Relaxed surfaces of TbNiZn (P-62m)

Miller indices refer to the conventional cell with roughly a = 7.0 Å, c = 3.8 Å. A slab's termination, or an adsorbate's site, needn't be the most stable one. Unless it was free, the lattice is the bulk crystal's, which may come from another functional.

A (0001) slab (6 Ni, 6 Tb and 6 Zn atoms), relaxed in RPBE with the first 9 atoms held:
18
Lattice="7.1407 0 0 -3.5704 6.184 0 0 0 21.1102" pbc="T T F"
Zn 5.411 0 9.6
Zn 0.865 1.498 9.6
Ni 3.57 2.061 9.6
Ni 0 4.123 9.6
Zn -2.706 4.686 9.6
Ni 0 0 11.51
Tb 2.923 0 11.51
Tb -1.462 2.532 11.51
Tb 2.109 3.652 11.51
Ni 0 0 7.758
Tb 2.881 0 7.849
Tb -1.441 2.495 7.849
Tb 2.13 3.689 7.849
Ni 3.57 2.061 13.321
Ni 0 4.123 13.321
Zn 5.284 0 13.353
Zn 0.928 1.608 13.353
Zn -2.642 4.576 13.353

A (0001) slab (6 Ni, 6 Tb and 6 Zn atoms), relaxed in RPBE with the first 9 atoms held:
18
Lattice="7.1407 0 0 -3.5704 6.184 0 0 0 21.1102" pbc="T T F"
Ni 0 0 6.508
Tb 2.881 0 6.599
Tb -1.441 2.495 6.599
Tb 2.13 3.689 6.599
Zn 5.411 0 8.35
Zn 0.865 1.498 8.35
Ni 3.57 2.061 8.35
Ni 0 4.123 8.35
Zn -2.706 4.686 8.35
Tb 2.884 0 10.276
Tb -1.442 2.498 10.276
Tb 2.128 3.686 10.276
Ni 0 0 10.448
Ni 3.57 2.061 12.082
Ni 0 4.123 12.082
Zn 5.232 0 12.156
Zn 0.955 1.653 12.156
Zn -2.616 4.531 12.156

A (0001) slab (6 Ni, 6 Tb and 6 Zn atoms), relaxed in RPBE with the first 9 atoms held:
18
Lattice="7.1407 0 0 -3.5704 6.184 0 0 0 21.1102" pbc="T T F"
Zn 5.284 0 6.508
Zn 0.928 1.608 6.508
Ni 3.57 2.061 6.539
Ni 0 4.123 6.539
Zn -2.642 4.576 6.508
Ni 0 0 8.35
Tb 2.923 0 8.35
Tb -1.462 2.532 8.35
Tb 2.109 3.652 8.35
Zn 5.389 0 10.254
Zn 0.876 1.517 10.254
Zn -2.695 4.667 10.254
Ni 3.57 2.061 10.398
Ni 0 4.123 10.398
Ni 0 0 12.091
Tb 2.854 0 12.072
Tb -1.427 2.472 12.072
Tb 2.143 3.712 12.072

A (0001) slab with CO added as an adsorbate (1 C, 6 Ni, 1 O, 6 Tb and 6 Zn atoms), relaxed in RPBE with the first 9 atoms held:
20
Lattice="7.1407 0 0 -3.5704 6.184 0 0 0 21.1102" pbc="T T F"
Zn 5.284 0 6.508
Zn 0.928 1.608 6.508
Ni 3.57 2.061 6.539
Ni 0 4.123 6.539
Zn -2.642 4.576 6.508
Ni 0 0 8.35
Tb 2.923 0 8.35
Tb -1.462 2.532 8.35
Tb 2.109 3.652 8.35
Zn 1.823 6.161 10.206
Zn 0.893 1.53 10.275
Ni 3.556 2.103 10.318
Zn -2.696 4.711 10.317
Ni 0.005 4.052 10.359
Tb 5.622 2.396 12.1
Ni 0.002 0.04 12.164
Tb 3.022 0.01 12.159
Tb 2.08 3.744 12.154
C 5.462 0.134 12.987
O 1.164 5.328 13.553

A (0001) slab with CO added as an adsorbate (1 C, 6 Ni, 1 O, 6 Tb and 6 Zn atoms), relaxed in RPBE with the first 9 atoms held:
20
Lattice="7.1407 0 0 -3.5704 6.184 0 0 0 21.1102" pbc="T T F"
Zn 5.284 0 6.508
Zn 0.928 1.608 6.508
Ni 3.57 2.061 6.539
Ni 0 4.123 6.539
Zn -2.642 4.576 6.508
Ni 0 0 8.35
Tb 2.923 0 8.35
Tb -1.462 2.532 8.35
Tb 2.109 3.652 8.35
Zn 0.869 1.505 10.229
Zn 4.399 4.693 10.321
Zn 1.865 6.156 10.321
Ni 3.568 2.057 10.354
Ni -0.002 4.118 10.354
Tb 5.664 2.519 12.027
Tb -0.65 6.164 12.027
Tb 2.12 3.672 12.128
Ni 0.002 0.004 12.229
C 0.703 1.217 13.253
O 1.256 2.175 13.837

A (0001) slab with CO added as an adsorbate (1 C, 6 Ni, 1 O, 6 Tb and 6 Zn atoms), relaxed in RPBE with the first 9 atoms held:
20
Lattice="7.1407 0 0 -3.5704 6.184 0 0 0 21.1102" pbc="T T F"
Zn 5.284 0 6.508
Zn 0.928 1.608 6.508
Ni 3.57 2.061 6.539
Ni 0 4.123 6.539
Zn -2.642 4.576 6.508
Ni 0 0 8.35
Tb 2.923 0 8.35
Tb -1.462 2.532 8.35
Tb 2.109 3.652 8.35
Zn 5.417 0 10.285
Zn 0.861 1.491 10.287
Zn -2.709 4.693 10.287
Ni 3.571 2.061 10.369
Ni 0 4.123 10.369
Tb 2.858 0 12.054
Tb -1.429 2.476 12.054
Tb 2.142 3.708 12.054
Ni 0 0 12.245
C 7.118 0 13.992
O 7.107 0 15.173
